Relaxed structures from a DFT study of Cl at the Σ9 (221)[1-10] symmetric tilt grain boundary in fcc Rh

They can include metastable forms and reference structures, such as a clean host or a free molecule. Learned potentials proposed many of the starting structures, and made any amorphous part.

A periodic cell (ClRh152), relaxed in r2SCAN with the first 24 atoms held:
153
Lattice="5.3749 8.0623 0 -5.3749 8.0623 0 0 0 24.6096" pbc="T T T"
Rh 0.672 2.05 0.546
Rh -2.016 10.112 0.546
Rh 0.672 10.112 0.546
Rh 3.359 10.112 0.546
Rh -0.672 4.211 1.101
Rh 2.016 4.21 1.101
Rh -0.672 12.273 1.101
Rh 2.016 12.273 1.101
Rh -2.016 6.545 1.684
Rh 0.672 6.545 1.684
Rh 3.359 6.545 1.684
Rh 0.672 14.607 1.684
Rh -0.672 2.514 22.925
Rh -3.359 10.576 22.925
Rh -0.672 10.576 22.925
Rh 2.016 10.576 22.925
Rh -4.703 8.241 23.508
Rh -2.016 8.241 23.508
Rh 0.672 8.241 23.508
Rh 3.359 8.241 23.508
Rh -3.359 6.081 24.064
Rh -0.672 6.081 24.064
Rh 2.016 6.081 24.064
Rh -0.672 14.143 24.064
Rh -3.36 8.726 2.341
Rh 4.702 8.726 2.341
Rh -0.672 8.728 2.352
Rh 2.014 8.728 2.353
Rh 0.671 2.919 2.997
Rh -2.016 10.979 2.998
Rh 0.671 10.979 3.001
Rh 3.359 10.98 2.998
Rh -3.361 5.16 3.592
Rh -0.673 5.163 3.595
Rh 2.015 5.162 3.595
Rh -0.671 13.223 3.593
Rh -4.704 7.384 4.221
Rh -2.02 7.384 4.223
Rh 0.671 7.386 4.229
Rh 3.36 7.384 4.223
Rh -0.672 1.558 4.861
Rh -3.361 9.622 4.86
Rh -0.674 9.624 4.882
Rh 2.016 9.624 4.882
Rh -2.017 3.817 5.493
Rh 0.672 3.815 5.49
Rh -2.014 11.879 5.492
Rh 0.672 11.879 5.496
Rh -3.362 6.031 6.126
Rh -0.677 6.045 6.119
Rh 2.02 6.044 6.119
Rh -0.67 14.095 6.127
Rh -4.703 8.255 6.746
Rh -2.025 8.267 6.74
Rh 3.365 8.268 6.742
Rh 0.67 8.268 6.756
Rh -0.67 2.439 7.351
Rh -3.36 10.501 7.352
Rh -0.668 10.513 7.375
Rh 2.012 10.514 7.375
Rh -2.024 4.694 8.015
Rh 0.671 4.704 7.982
Rh 0.672 12.748 8.031
Rh -2.006 12.756 8.012
Rh -3.363 6.904 8.641
Rh -0.694 6.94 8.63
Rh 2.037 6.939 8.63
Rh -0.668 14.967 8.641
Rh 0.671 1.065 9.257
Rh -2.014 9.152 9.258
Rh 0.672 9.167 9.273
Rh 3.357 9.154 9.258
Rh -0.763 3.312 9.824
Rh 2.106 3.313 9.822
Rh -0.653 11.408 9.928
Rh 1.994 11.409 9.928
Rh 0.671 5.779 10.505
Rh -2.035 5.537 10.603
Rh 3.377 5.537 10.6
Rh 0.672 13.575 10.621
Rh -3.322 7.786 11.115
Rh 4.664 7.786 11.114
Rh -0.679 7.905 11.191
Rh 2.023 7.905 11.189
Cl 0.672 3.802 11.457
Rh -2.028 10.004 11.778
Rh 3.368 10.004 11.779
Rh 0.67 10.057 11.761
Rh 0.67 1.633 11.963
Rh -3.359 6.01 12.865
Rh -0.692 6.067 12.888
Rh 2.03 6.067 12.886
Rh -0.678 14.071 12.864
Rh 0.67 11.922 13.425
Rh -2.036 3.848 13.452
Rh -1.999 11.91 13.452
Rh 0.669 3.839 13.635
Rh -0.666 9.592 14.013
Rh 2.002 9.593 14.014
Rh -0.723 1.535 14.101
Rh -3.317 9.596 14.101
Rh -4.705 7.401 14.69
Rh -2.019 7.397 14.701
Rh 0.669 7.399 14.701
Rh 3.359 7.396 14.701
Rh -3.368 5.158 15.352
Rh -0.69 5.174 15.384
Rh 2.031 5.174 15.383
Rh -0.666 13.221 15.353
Rh 0.67 10.972 15.944
Rh 0.67 2.888 16.012
Rh -2.008 10.973 15.96
Rh 3.348 10.975 15.96
Rh -3.357 8.731 16.596
Rh -0.67 8.743 16.578
Rh 2.012 8.743 16.578
Rh 4.698 8.732 16.595
Rh -2.02 6.503 17.247
Rh 0.67 6.503 17.244
Rh 3.362 6.502 17.246
Rh 0.671 14.563 17.239
Rh -0.678 4.238 17.865
Rh 2.016 4.237 17.865
Rh -0.671 12.304 17.856
Rh 2.009 12.305 17.855
Rh 0.67 2.013 18.517
Rh -2.016 10.081 18.485
Rh 0.67 10.082 18.477
Rh 3.356 10.081 18.485
Rh -3.361 7.863 19.122
Rh -0.672 7.865 19.112
Rh 2.015 7.864 19.112
Rh 4.705 7.863 19.122
Rh -2.02 5.604 19.73
Rh 0.67 5.601 19.729
Rh 3.359 5.603 19.73
Rh 0.67 13.668 19.731
Rh -0.676 3.363 20.388
Rh 2.016 3.363 20.388
Rh -0.673 11.425 20.381
Rh 2.012 11.426 20.381
Rh 0.671 1.135 21.027
Rh -2.015 9.2 21.015
Rh 0.671 9.2 21.01
Rh 3.356 9.2 21.015
Rh -3.36 6.951 21.614
Rh -0.673 6.953 21.607
Rh 2.014 6.952 21.607
Rh -0.674 15.013 21.614
Rh -2.017 4.7 22.259
Rh 0.67 4.702 22.26
Rh -2.017 12.763 22.259
Rh 0.67 12.762 22.259

A periodic cell (ClRh151), relaxed in r2SCAN with the first 24 atoms held:
152
Lattice="5.3749 8.0623 0 -5.3749 8.0623 0 0 0 24.6096" pbc="T T T"
Rh 0.672 2.05 0.546
Rh -2.016 10.112 0.546
Rh 0.672 10.112 0.546
Rh 3.359 10.112 0.546
Rh -0.672 4.211 1.101
Rh 2.016 4.21 1.101
Rh -0.672 12.273 1.101
Rh 2.016 12.273 1.101
Rh -2.016 6.545 1.684
Rh 0.672 6.545 1.684
Rh 3.359 6.545 1.684
Rh 0.672 14.607 1.684
Rh -0.672 2.514 22.925
Rh -3.359 10.576 22.925
Rh -0.672 10.576 22.925
Rh 2.016 10.576 22.925
Rh -4.703 8.241 23.508
Rh -2.016 8.241 23.508
Rh 0.672 8.241 23.508
Rh 3.359 8.241 23.508
Rh -3.359 6.081 24.064
Rh -0.672 6.081 24.064
Rh 2.016 6.081 24.064
Rh -0.672 14.143 24.064
Rh -3.361 8.731 2.367
Rh -0.672 8.732 2.362
Rh 2.017 8.732 2.365
Rh 4.703 8.73 2.365
Rh 0.67 2.922 3.011
Rh -2.017 10.988 3.008
Rh 0.675 10.99 3.01
Rh 3.36 10.984 3.01
Rh -3.358 5.174 3.607
Rh -0.669 5.165 3.611
Rh 2.018 5.173 3.607
Rh -0.671 13.237 3.609
Rh -2.016 7.397 4.245
Rh 0.673 7.396 4.243
Rh 3.359 7.396 4.247
Rh -4.706 7.398 4.25
Rh -0.672 1.572 4.905
Rh -3.362 9.641 4.898
Rh -0.667 9.641 4.88
Rh 2.019 9.635 4.901
Rh -2.017 3.834 5.515
Rh 0.67 3.835 5.512
Rh -2.018 11.904 5.51
Rh 0.674 11.9 5.515
Rh -0.67 6.043 6.137
Rh -3.366 6.053 6.146
Rh 2.016 6.059 6.152
Rh -0.676 14.122 6.156
Rh -2.024 8.252 6.74
Rh -4.708 8.286 6.806
Rh 0.685 8.274 6.777
Rh 3.358 8.28 6.789
Rh -0.675 2.478 7.408
Rh 2.035 10.549 7.396
Rh -3.405 10.571 7.399
Rh -0.633 10.595 7.363
Rh -2.017 4.723 8.058
Rh 0.667 4.727 8.06
Rh -2.028 12.775 8.074
Rh 0.673 12.786 8.054
Rh -3.403 6.92 8.719
Rh -0.645 6.891 8.7
Rh 2.029 6.934 8.708
Rh -0.678 15.008 8.711
Cl -1.713 9.111 8.924
Rh 0.646 1.125 9.316
Rh 0.729 9.195 9.311
Rh 3.344 9.193 9.306
Rh -0.677 3.388 9.943
Rh 2.019 11.459 9.944
Rh 1.991 3.408 9.966
Rh -0.657 11.508 9.986
Rh -2.021 5.592 10.63
Rh 0.661 5.576 10.637
Rh 3.354 5.578 10.633
Rh 0.674 13.645 10.634
Rh 2.018 7.9 11.238
Rh 4.693 7.907 11.239
Rh -3.361 7.904 11.26
Rh -0.671 7.89 11.317
Rh -2.026 10.072 11.7
Rh 0.675 2.002 11.754
Rh 0.651 10.075 11.76
Rh 3.35 10.072 11.762
Rh -3.369 5.994 12.864
Rh -0.677 5.984 12.874
Rh 2.013 5.995 12.86
Rh -0.682 14.059 12.859
Rh -2.023 3.85 13.425
Rh 0.672 3.838 13.428
Rh -2.019 11.88 13.424
Rh 0.661 11.903 13.433
Rh -0.68 1.498 13.979
Rh -0.688 9.547 13.972
Rh -3.361 9.55 13.974
Rh 2.007 9.559 13.982
Rh -4.712 7.379 14.68
Rh -2.021 7.375 14.677
Rh 0.67 7.378 14.681
Rh 3.354 7.381 14.676
Rh -3.367 5.13 15.332
Rh -0.673 5.127 15.335
Rh 2.016 5.13 15.326
Rh -0.68 13.193 15.327
Rh 0.668 2.878 15.919
Rh -2.019 10.936 15.914
Rh 0.667 10.94 15.92
Rh 3.355 10.942 15.92
Rh -3.363 8.721 16.552
Rh -0.675 8.721 16.554
Rh 2.012 8.722 16.553
Rh 4.7 8.723 16.553
Rh -2.018 6.484 17.217
Rh 0.669 6.484 17.218
Rh 3.356 6.484 17.215
Rh 0.669 14.547 17.217
Rh -0.676 4.222 17.83
Rh 2.012 4.221 17.826
Rh -0.678 12.284 17.827
Rh 2.01 12.284 17.829
Rh 0.669 2.006 18.461
Rh -2.019 10.067 18.459
Rh 0.668 10.068 18.461
Rh 3.356 10.069 18.461
Rh -3.361 7.852 19.095
Rh -0.673 7.851 19.095
Rh 2.015 7.852 19.095
Rh 4.701 7.852 19.095
Rh -2.019 5.59 19.707
Rh 0.669 5.59 19.708
Rh 3.356 5.591 19.707
Rh 0.668 13.653 19.708
Rh -0.675 3.353 20.369
Rh 2.013 3.352 20.367
Rh -0.676 11.415 20.367
Rh 2.011 11.415 20.369
Rh 0.67 1.13 21.001
Rh -2.018 9.192 21.001
Rh 0.67 9.192 21.002
Rh 3.357 9.193 21.001
Rh -3.362 6.945 21.598
Rh -0.673 6.945 21.598
Rh 2.014 6.945 21.598
Rh -0.674 15.008 21.598
Rh -2.017 4.697 22.247
Rh 0.67 4.697 22.247
Rh -2.017 12.759 22.246
Rh 0.67 12.759 22.247

A slab (ClRh152, net moment 4.4 μB), relaxed in r2SCAN with the first 24 atoms held:
153
Lattice="5.3749 8.0623 0 -5.3749 8.0623 0 0 0 36.47" pbc="T T F"
Rh -0.674 2.498 16.539
Rh -3.361 10.56 16.539
Rh -0.673 10.56 16.539
Rh 2.014 10.56 16.539
Rh -4.705 8.234 17.149
Rh -2.017 8.234 17.149
Rh 0.67 8.234 17.149
Rh 3.358 8.234 17.149
Rh -3.361 6.07 17.683
Rh -0.674 6.07 17.683
Rh 2.014 6.069 17.683
Rh -0.673 14.132 17.683
Rh 0.67 2.067 18.78
Rh -2.017 10.13 18.78
Rh 0.67 10.13 18.78
Rh 3.358 10.13 18.78
Rh -0.674 4.225 19.342
Rh 2.014 4.225 19.342
Rh -0.673 12.287 19.342
Rh 2.014 12.287 19.342
Rh -2.017 6.571 19.915
Rh 0.67 6.571 19.915
Rh 3.358 6.571 19.915
Rh 0.67 14.633 19.915
Cl 0.668 14.354 4.556
Rh -3.338 5.993 6.443
Rh -0.705 14.058 6.443
Rh -0.663 5.973 6.506
Rh 1.996 5.971 6.507
Rh -2.021 3.793 7.079
Rh 0.666 3.786 7.08
Rh 0.667 11.847 7.095
Rh -2.02 11.855 7.079
Rh -0.678 1.591 7.688
Rh -3.362 9.654 7.687
Rh -0.678 9.654 7.684
Rh 2.011 9.655 7.685
Rh -2.026 7.407 8.233
Rh 0.669 7.416 8.237
Rh 3.362 7.407 8.234
Rh -4.707 7.411 8.259
Rh -3.358 5.156 8.92
Rh -0.672 5.153 8.937
Rh 2.013 5.153 8.937
Rh -0.676 13.219 8.92
Rh 0.671 2.884 9.571
Rh -2.014 10.951 9.569
Rh 0.671 10.961 9.573
Rh 3.357 10.951 9.57
Rh -3.359 8.698 10.165
Rh -0.673 8.701 10.161
Rh 2.014 8.701 10.162
Rh 4.7 8.699 10.165
Rh -2.018 6.472 10.818
Rh 0.67 6.476 10.822
Rh 3.358 6.472 10.819
Rh 0.67 14.527 10.822
Rh -0.676 4.232 11.433
Rh 2.014 4.232 11.433
Rh -0.675 12.288 11.45
Rh 2.013 12.288 11.45
Rh 0.669 2.006 12.08
Rh -2.02 10.067 12.081
Rh 0.669 10.065 12.081
Rh 3.358 10.067 12.081
Rh -3.361 7.853 12.702
Rh -0.674 7.854 12.703
Rh 2.015 7.854 12.702
Rh 4.702 7.853 12.702
Rh -2.017 5.598 13.331
Rh 0.67 5.597 13.331
Rh 3.357 5.598 13.331
Rh 0.67 13.662 13.333
Rh -0.674 3.348 13.989
Rh 2.012 3.348 13.989
Rh -0.676 11.41 13.989
Rh 2.012 11.41 13.989
Rh 0.669 1.122 14.62
Rh -2.019 9.184 14.621
Rh 0.67 9.184 14.622
Rh 3.357 9.184 14.621
Rh -3.362 6.949 15.225
Rh -0.675 6.948 15.225
Rh 2.013 6.947 15.225
Rh -0.675 15.011 15.225
Rh -2.018 4.691 15.862
Rh 0.669 4.69 15.862
Rh -2.019 12.753 15.862
Rh 0.669 12.754 15.862
Rh -3.362 8.754 20.608
Rh -0.675 8.754 20.608
Rh 2.013 8.754 20.608
Rh 4.7 8.754 20.608
Rh 0.669 2.944 21.251
Rh -2.019 11.007 21.251
Rh 0.669 11.006 21.25
Rh 3.356 11.006 21.251
Rh -3.362 5.188 21.848
Rh -0.675 5.188 21.848
Rh 2.013 5.188 21.848
Rh -0.675 13.25 21.848
Rh -4.706 7.41 22.479
Rh -2.019 7.41 22.479
Rh 0.669 7.41 22.48
Rh 3.356 7.41 22.479
Rh -0.674 1.592 23.141
Rh -3.361 9.655 23.141
Rh -0.674 9.655 23.141
Rh 2.014 9.655 23.141
Rh -2.017 3.854 23.765
Rh 0.67 3.854 23.765
Rh -2.017 11.917 23.765
Rh 0.67 11.917 23.765
Rh -3.362 6.069 24.387
Rh -0.675 6.07 24.387
Rh 2.013 6.07 24.387
Rh -0.675 14.132 24.387
Rh -4.706 8.293 25.04
Rh -2.019 8.293 25.04
Rh 0.669 8.293 25.04
Rh 3.356 8.293 25.04
Rh -0.673 2.474 25.647
Rh -3.361 10.536 25.647
Rh -0.673 10.537 25.647
Rh 2.014 10.537 25.646
Rh -2.016 4.7 26.303
Rh 0.671 4.7 26.303
Rh -2.016 12.762 26.303
Rh 0.671 12.762 26.303
Rh -3.36 6.943 26.902
Rh -0.672 6.943 26.902
Rh 2.015 6.943 26.902
Rh -0.672 15.005 26.902
Rh 0.671 1.15 27.536
Rh -2.016 9.212 27.536
Rh 0.671 9.212 27.536
Rh 3.358 9.212 27.536
Rh -0.675 3.411 28.232
Rh 2.013 3.412 28.232
Rh -0.675 11.474 28.232
Rh 2.013 11.474 28.232
Rh -2.021 5.646 28.788
Rh 0.667 5.646 28.788
Rh 3.354 5.646 28.788
Rh 0.667 13.709 28.788
Rh -3.364 7.853 29.394
Rh -0.677 7.852 29.394
Rh 2.01 7.852 29.394
Rh 4.698 7.853 29.394
Rh 0.667 1.972 29.969
Rh -2.021 10.034 29.969
Rh 0.667 10.034 29.969
Rh 3.354 10.034 29.969

A slab (ClRh152, net moment 5.4 μB), relaxed in r2SCAN with the first 24 atoms held:
153
Lattice="5.3749 8.0623 0 -5.3749 8.0623 0 0 0 36.47" pbc="T T F"
Rh -0.674 2.498 16.539
Rh -3.361 10.56 16.539
Rh -0.673 10.56 16.539
Rh 2.014 10.56 16.539
Rh -4.705 8.234 17.149
Rh -2.017 8.234 17.149
Rh 0.67 8.234 17.149
Rh 3.358 8.234 17.149
Rh -3.361 6.07 17.683
Rh -0.674 6.07 17.683
Rh 2.014 6.069 17.683
Rh -0.673 14.132 17.683
Rh 0.67 2.067 18.78
Rh -2.017 10.13 18.78
Rh 0.67 10.13 18.78
Rh 3.358 10.13 18.78
Rh -0.674 4.225 19.342
Rh 2.014 4.225 19.342
Rh -0.673 12.287 19.342
Rh 2.014 12.287 19.342
Rh -2.017 6.571 19.915
Rh 0.67 6.571 19.915
Rh 3.358 6.571 19.915
Rh 0.67 14.633 19.915
Cl 0.67 4.923 4.825
Rh -3.385 5.972 6.51
Rh -0.729 6.014 6.477
Rh 2.063 6.012 6.476
Rh -0.656 14.036 6.509
Rh -2.05 3.776 7.086
Rh 0.666 3.751 7.05
Rh -1.993 11.839 7.087
Rh 0.666 11.844 7.079
Rh -0.687 1.575 7.685
Rh -3.356 9.637 7.685
Rh -0.676 9.638 7.684
Rh 2.009 9.639 7.684
Rh -4.707 7.412 8.249
Rh -2.011 7.4 8.225
Rh 3.347 7.399 8.223
Rh 0.668 7.408 8.257
Rh -3.362 5.15 8.939
Rh -0.675 5.15 8.93
Rh 2.014 5.15 8.931
Rh -0.673 13.212 8.939
Rh 0.671 2.898 9.529
Rh -2.015 10.945 9.569
Rh 0.671 10.942 9.571
Rh 3.357 10.945 9.569
Rh -3.368 8.712 10.174
Rh -0.677 8.699 10.167
Rh 2.017 8.698 10.166
Rh 4.709 8.712 10.174
Rh -2.021 6.476 10.819
Rh 0.669 6.471 10.821
Rh 3.36 6.475 10.818
Rh 0.669 14.539 10.824
Rh -0.675 4.226 11.43
Rh 2.013 4.227 11.43
Rh -0.674 12.294 11.433
Rh 2.012 12.294 11.433
Rh 0.669 2.009 12.092
Rh -2.017 10.07 12.082
Rh 0.669 10.067 12.081
Rh 3.354 10.07 12.082
Rh -3.359 7.854 12.701
Rh -0.672 7.852 12.702
Rh 2.013 7.852 12.702
Rh 4.699 7.854 12.701
Rh -2.017 5.594 13.328
Rh 0.67 5.595 13.328
Rh 3.356 5.595 13.328
Rh 0.67 13.658 13.33
Rh -0.674 3.348 13.985
Rh 2.011 3.348 13.985
Rh -0.675 11.41 13.989
Rh 2.012 11.41 13.989
Rh 0.669 1.121 14.627
Rh -2.019 9.184 14.62
Rh 0.669 9.184 14.621
Rh 3.357 9.184 14.62
Rh -3.362 6.946 15.223
Rh -0.675 6.947 15.223
Rh 2.012 6.947 15.223
Rh -0.675 15.008 15.223
Rh -2.019 4.69 15.862
Rh 0.669 4.691 15.86
Rh -2.018 12.752 15.862
Rh 0.669 12.752 15.862
Rh -3.362 8.755 20.608
Rh -0.675 8.755 20.609
Rh 2.013 8.755 20.608
Rh 4.7 8.755 20.608
Rh 0.669 2.945 21.251
Rh -2.018 11.007 21.252
Rh 0.669 11.008 21.252
Rh 3.357 11.007 21.252
Rh -3.361 5.189 21.848
Rh -0.674 5.189 21.849
Rh 2.013 5.189 21.848
Rh -0.674 13.252 21.849
Rh -4.706 7.412 22.48
Rh -2.018 7.412 22.48
Rh 0.669 7.412 22.48
Rh 3.357 7.412 22.48
Rh -0.673 1.594 23.142
Rh -3.361 9.657 23.142
Rh -0.673 9.657 23.142
Rh 2.014 9.656 23.142
Rh -2.016 3.856 23.766
Rh 0.671 3.857 23.766
Rh -2.016 11.919 23.766
Rh 0.671 11.919 23.766
Rh -3.361 6.072 24.388
Rh -0.674 6.072 24.388
Rh 2.014 6.072 24.388
Rh -0.673 14.134 24.388
Rh -4.705 8.295 25.041
Rh -2.018 8.295 25.041
Rh 0.67 8.295 25.041
Rh 3.357 8.295 25.041
Rh -0.672 2.477 25.648
Rh -3.36 10.539 25.648
Rh -0.672 10.539 25.648
Rh 2.015 10.539 25.648
Rh -2.015 4.703 26.304
Rh 0.672 4.703 26.305
Rh -2.015 12.765 26.304
Rh 0.672 12.765 26.304
Rh -3.358 6.946 26.903
Rh -0.671 6.946 26.904
Rh 2.016 6.946 26.904
Rh -0.671 15.008 26.903
Rh 0.672 1.153 27.537
Rh -2.015 9.215 27.538
Rh 0.672 9.216 27.537
Rh 3.36 9.215 27.538
Rh -0.673 3.415 28.234
Rh 2.014 3.415 28.234
Rh -0.674 11.477 28.234
Rh 2.014 11.477 28.234
Rh -2.019 5.65 28.79
Rh 0.668 5.65 28.79
Rh 3.356 5.65 28.79
Rh 0.668 13.712 28.79
Rh -3.363 7.856 29.396
Rh -0.676 7.856 29.396
Rh 2.012 7.856 29.396
Rh 4.699 7.856 29.396
Rh 0.668 1.975 29.97
Rh -2.019 10.037 29.97
Rh 0.668 10.037 29.97
Rh 3.356 10.037 29.97

A slab (ClRh152, net moment 6.6 μB), relaxed in r2SCAN with the first 24 atoms held:
153
Lattice="5.3749 8.0623 0 -5.3749 8.0623 0 0 0 36.47" pbc="T T F"
Rh -0.674 2.498 16.539
Rh -3.361 10.56 16.539
Rh -0.673 10.56 16.539
Rh 2.014 10.56 16.539
Rh -4.705 8.234 17.149
Rh -2.017 8.234 17.149
Rh 0.67 8.234 17.149
Rh 3.358 8.234 17.149
Rh -3.361 6.07 17.683
Rh -0.674 6.07 17.683
Rh 2.014 6.069 17.683
Rh -0.673 14.132 17.683
Rh 0.67 2.067 18.78
Rh -2.017 10.13 18.78
Rh 0.67 10.13 18.78
Rh 3.358 10.13 18.78
Rh -0.674 4.225 19.342
Rh 2.014 4.225 19.342
Rh -0.673 12.287 19.342
Rh 2.014 12.287 19.342
Rh -2.017 6.571 19.915
Rh 0.67 6.571 19.915
Rh 3.358 6.571 19.915
Rh 0.67 14.633 19.915
Cl -3.364 8.28 5.507
Rh -0.653 5.978 6.505
Rh 2.011 5.974 6.504
Rh -3.363 6.077 6.465
Rh -0.7 14.04 6.505
Rh -2.035 3.829 7.072
Rh 0.655 3.795 7.068
Rh -2.009 11.857 7.068
Rh 0.683 11.892 7.072
Rh -3.363 9.589 7.569
Rh -0.692 1.584 7.686
Rh -0.661 9.647 7.685
Rh 2.011 9.661 7.677
Rh 0.68 7.417 8.246
Rh 3.345 7.416 8.245
Rh -4.73 7.395 8.296
Rh -1.994 7.396 8.295
Rh -0.665 5.142 8.935
Rh 2.014 5.142 8.937
Rh -3.361 5.158 8.938
Rh -0.681 13.204 8.936
Rh 0.685 2.863 9.541
Rh -2.03 10.927 9.541
Rh 0.665 10.952 9.563
Rh 3.365 10.953 9.563
Rh -3.361 8.698 10.168
Rh -0.672 8.704 10.174
Rh 2.014 8.71 10.168
Rh 4.7 8.704 10.174
Rh -2.015 6.468 10.83
Rh 0.672 6.473 10.826
Rh 3.355 6.473 10.825
Rh 0.667 14.53 10.831
Rh -0.674 4.23 11.436
Rh 2.012 4.225 11.422
Rh -0.676 12.291 11.436
Rh 2.012 12.286 11.439
Rh 0.668 2.007 12.076
Rh -2.018 10.069 12.076
Rh 0.669 10.072 12.084
Rh 3.357 10.072 12.084
Rh -3.361 7.851 12.707
Rh -0.673 7.854 12.707
Rh 2.014 7.856 12.706
Rh 4.701 7.854 12.707
Rh -2.014 5.593 13.33
Rh 0.673 5.593 13.331
Rh 3.354 5.593 13.331
Rh 0.665 13.655 13.33
Rh -0.674 3.347 13.991
Rh 2.012 3.345 13.985
Rh -0.677 11.409 13.992
Rh 2.012 11.415 13.99
Rh 0.669 1.122 14.619
Rh -2.019 9.184 14.619
Rh 0.669 9.185 14.622
Rh 3.357 9.185 14.622
Rh -3.362 6.945 15.218
Rh -0.675 6.946 15.224
Rh 2.013 6.949 15.225
Rh -0.675 15.009 15.224
Rh -2.018 4.69 15.865
Rh 0.67 4.69 15.862
Rh -2.02 12.753 15.861
Rh 0.668 12.752 15.865
Rh -3.362 8.754 20.608
Rh -0.675 8.754 20.608
Rh 2.013 8.754 20.608
Rh 4.7 8.754 20.608
Rh 0.668 2.944 21.251
Rh -2.019 11.007 21.251
Rh 0.669 11.006 21.251
Rh 3.356 11.007 21.251
Rh -3.362 5.188 21.848
Rh -0.675 5.188 21.848
Rh 2.013 5.188 21.848
Rh -0.675 13.25 21.848
Rh -4.706 7.41 22.479
Rh -2.019 7.41 22.479
Rh 0.669 7.41 22.479
Rh 3.356 7.41 22.479
Rh -0.674 1.592 23.141
Rh -3.361 9.655 23.141
Rh -0.674 9.655 23.141
Rh 2.013 9.655 23.141
Rh -2.017 3.854 23.765
Rh 0.67 3.854 23.765
Rh -2.017 11.917 23.765
Rh 0.67 11.917 23.765
Rh -3.362 6.069 24.387
Rh -0.675 6.069 24.387
Rh 2.013 6.07 24.387
Rh -0.675 14.132 24.387
Rh -4.706 8.292 25.04
Rh -2.019 8.292 25.04
Rh 0.669 8.292 25.04
Rh 3.356 8.292 25.04
Rh -0.674 2.474 25.646
Rh -3.361 10.536 25.646
Rh -0.674 10.536 25.646
Rh 2.014 10.536 25.646
Rh -2.016 4.7 26.303
Rh 0.671 4.699 26.303
Rh -2.017 12.762 26.303
Rh 0.671 12.762 26.303
Rh -3.36 6.943 26.902
Rh -0.673 6.943 26.902
Rh 2.015 6.943 26.902
Rh -0.672 15.005 26.902
Rh 0.671 1.149 27.536
Rh -2.017 9.212 27.536
Rh 0.671 9.212 27.536
Rh 3.358 9.212 27.536
Rh -0.675 3.411 28.232
Rh 2.012 3.411 28.232
Rh -0.675 11.474 28.232
Rh 2.012 11.474 28.232
Rh -2.021 5.646 28.788
Rh 0.667 5.646 28.788
Rh 3.354 5.646 28.788
Rh 0.666 13.708 28.788
Rh -3.365 7.852 29.394
Rh -0.677 7.852 29.394
Rh 2.01 7.852 29.394
Rh 4.698 7.852 29.394
Rh 0.666 1.971 29.968
Rh -2.021 10.034 29.968
Rh 0.667 10.034 29.968
Rh 3.354 10.034 29.968
